Relaxed surfaces of PtFeGa2 (P21)

Miller indices refer to the conventional cell with roughly a = 4.8 Å, b = 4.8 Å, c = 4.8 Å, beta = 90.3°. A slab's termination, or an adsorbate's site, needn't be the most stable one. Unless it was free, the lattice is the bulk crystal's, which may come from another functional.

A (100) slab (4 Fe, 8 Ga and 4 Pt atoms, net moment 10 μB), relaxed in r2SCAN:
16
Lattice="4.7858 0 0 0 4.8799 0 0 0 22.5856" pbc="T T F"
Ga 1.505 1.732 7.126
Pt 0.728 4.182 7.388
Ga 3.162 4.558 7.933
Fe 3.97 2.08 8.198
Fe 1.869 2.877 9.375
Ga 0.723 0.549 9.642
Ga 4.112 2.985 10.458
Pt 3.078 0.612 10.551
Pt 0.685 4.343 12.035
Ga 1.72 1.971 12.128
Ga 3.116 4.406 12.943
Fe 4.262 2.079 13.211
Fe 1.577 2.875 14.388
Ga 0.769 0.397 14.653
Pt 3.121 0.774 15.198
Ga 3.897 3.224 15.459

A (100) slab with H added as an adsorbate (8 Fe, 16 Ga, 1 H and 8 Pt atoms, net moment 20.7 μB), relaxed in r2SCAN with the first 16 atoms held:
33
Lattice="4.7858 4.8799 0 -4.7858 4.8799 0 0 0 22.5856" pbc="T T F"
Ga 1.505 1.732 5.876
Ga 1.505 6.612 5.876
Pt -4.058 4.182 6.138
Pt 0.728 4.182 6.138
Ga -1.624 4.558 6.683
Ga 3.162 4.558 6.683
Fe -0.816 2.08 6.948
Fe -0.816 6.96 6.948
Fe 1.869 2.877 8.125
Fe 1.869 7.757 8.125
Ga -4.062 5.429 8.392
Ga 0.723 5.429 8.392
Ga -0.673 2.985 9.208
Ga -0.673 7.865 9.208
Pt -1.708 5.492 9.301
Pt 3.078 5.492 9.301
Pt 0.68 4.332 10.78
Pt -4.101 4.378 10.801
Ga 1.778 1.982 10.907
Ga 1.749 6.892 10.869
Ga 3.108 4.419 11.677
Ga -1.663 4.534 11.775
Fe -0.514 6.991 11.95
Fe -0.489 2.11 12.01
Fe 1.591 2.915 13.15
Fe 1.555 7.776 13.117
Ga 0.751 5.32 13.409
Ga -3.986 5.29 13.547
Pt 3.122 5.715 13.908
Pt -1.652 5.758 14.116
Ga -0.91 3.302 14.203
Ga -0.859 8.16 14.201
H -2.068 5.804 15.658

A (100) slab with CO added as an adsorbate (1 C, 8 Fe, 16 Ga, 1 O and 8 Pt atoms, net moment 19.1 μB), relaxed in r2SCAN with the first 16 atoms held:
34
Lattice="4.7858 4.8799 0 -4.7858 4.8799 0 0 0 22.5856" pbc="T T F"
Ga 1.505 1.732 5.876
Ga 1.505 6.612 5.876
Pt -4.058 4.182 6.138
Pt 0.728 4.182 6.138
Ga -1.624 4.558 6.683
Ga 3.162 4.558 6.683
Fe -0.816 2.08 6.948
Fe -0.816 6.96 6.948
Fe 1.869 2.877 8.125
Fe 1.869 7.757 8.125
Ga -4.062 5.429 8.392
Ga 0.723 5.429 8.392
Ga -0.673 2.985 9.208
Ga -0.673 7.865 9.208
Pt -1.708 5.492 9.301
Pt 3.078 5.492 9.301
Ga 1.695 1.994 10.816
Pt -4.067 4.323 10.779
Pt 0.686 4.381 10.777
Ga 1.784 6.846 11.036
Ga 3.134 4.337 11.632
Ga -1.666 4.286 11.658
Fe -0.589 6.841 11.77
Fe -0.498 1.983 11.903
Fe 1.621 2.855 13.106
Ga -3.957 5.252 13.342
Ga 0.842 5.364 13.325
Fe 1.738 7.851 13.39
Pt -1.607 5.627 13.86
Pt 3.216 5.557 13.903
Ga -0.775 8.031 14.036
Ga -0.703 3.232 14.095
C 1.552 7.699 15.141
O 1.46 7.623 16.295
